Relaxed surfaces of Zn2EuBa2 (Cmcm)

Miller indices refer to the conventional cell with roughly a = 4.2 Å, b = 40.4 Å, c = 4.3 Å. A slab's termination, or an adsorbate's site, needn't be the most stable one. Unless it was free, the lattice is the bulk crystal's, which may come from another functional.

A (010) slab (8 Ba, 4 Eu and 8 Zn atoms), relaxed in RPBE:
20
Lattice="4.1315 0 0 0 8.4756 0 0 0 33.5772" pbc="T T F"
Ba 0 3.18 7.629
Ba 0 7.418 7.629
Zn 2.066 1.062 9.538
Zn 2.066 5.3 9.538
Ba 0 3.184 11.573
Ba 0 7.422 11.573
Eu 2.066 1.056 14.847
Eu 2.066 5.294 14.847
Zn 0 3.173 16.033
Zn 0 7.411 16.033
Zn 0 1.064 17.544
Zn 0 5.302 17.544
Eu 2.066 3.182 18.73
Eu 2.066 7.419 18.73
Ba 0 1.054 22.004
Ba 0 5.292 22.004
Zn 2.066 3.176 24.039
Zn 2.066 7.414 24.039
Ba 0 1.058 25.948
Ba 0 5.296 25.948

A (010) slab with N added as an adsorbate (16 Ba, 8 Eu, 1 N and 16 Zn atoms, net moment 0.4 μB), relaxed in RPBE with the first 32 atoms held:
41
Lattice="8.263 0 0 0 8.4756 0 0 0 33.5772" pbc="T T F"
Ba 0 3.18 6.379
Ba 4.131 3.18 6.379
Ba 0 7.418 6.379
Ba 4.131 7.418 6.379
Zn 2.066 1.062 8.288
Zn 6.197 1.062 8.288
Zn 2.066 5.3 8.288
Zn 6.197 5.3 8.288
Ba 0 3.184 10.323
Ba 4.131 3.184 10.323
Ba 0 7.422 10.323
Ba 4.131 7.422 10.323
Eu 2.066 1.056 13.597
Eu 6.197 1.056 13.597
Eu 2.066 5.294 13.597
Eu 6.197 5.294 13.597
Zn 0 3.173 14.783
Zn 4.131 3.173 14.783
Zn 0 7.411 14.783
Zn 4.131 7.411 14.783
Zn 0 1.064 16.294
Zn 4.131 1.064 16.294
Zn 0 5.302 16.294
Zn 4.131 5.302 16.294
Eu 2.066 3.182 17.48
Eu 6.197 3.182 17.48
Eu 2.066 7.419 17.48
Eu 6.197 7.419 17.48
Ba 0 1.054 20.754
Ba 4.131 1.054 20.754
Ba 0 5.292 20.754
Ba 4.131 5.292 20.754
Zn 6.197 3.176 22.709
Zn 2.066 7.411 22.718
Zn 6.196 7.411 22.743
Zn 2.065 3.174 22.783
Ba 0.183 0.841 24.81
Ba 3.947 0.838 24.812
Ba 0.183 5.509 24.813
Ba 3.947 5.505 24.809
N 2.065 7.411 24.765
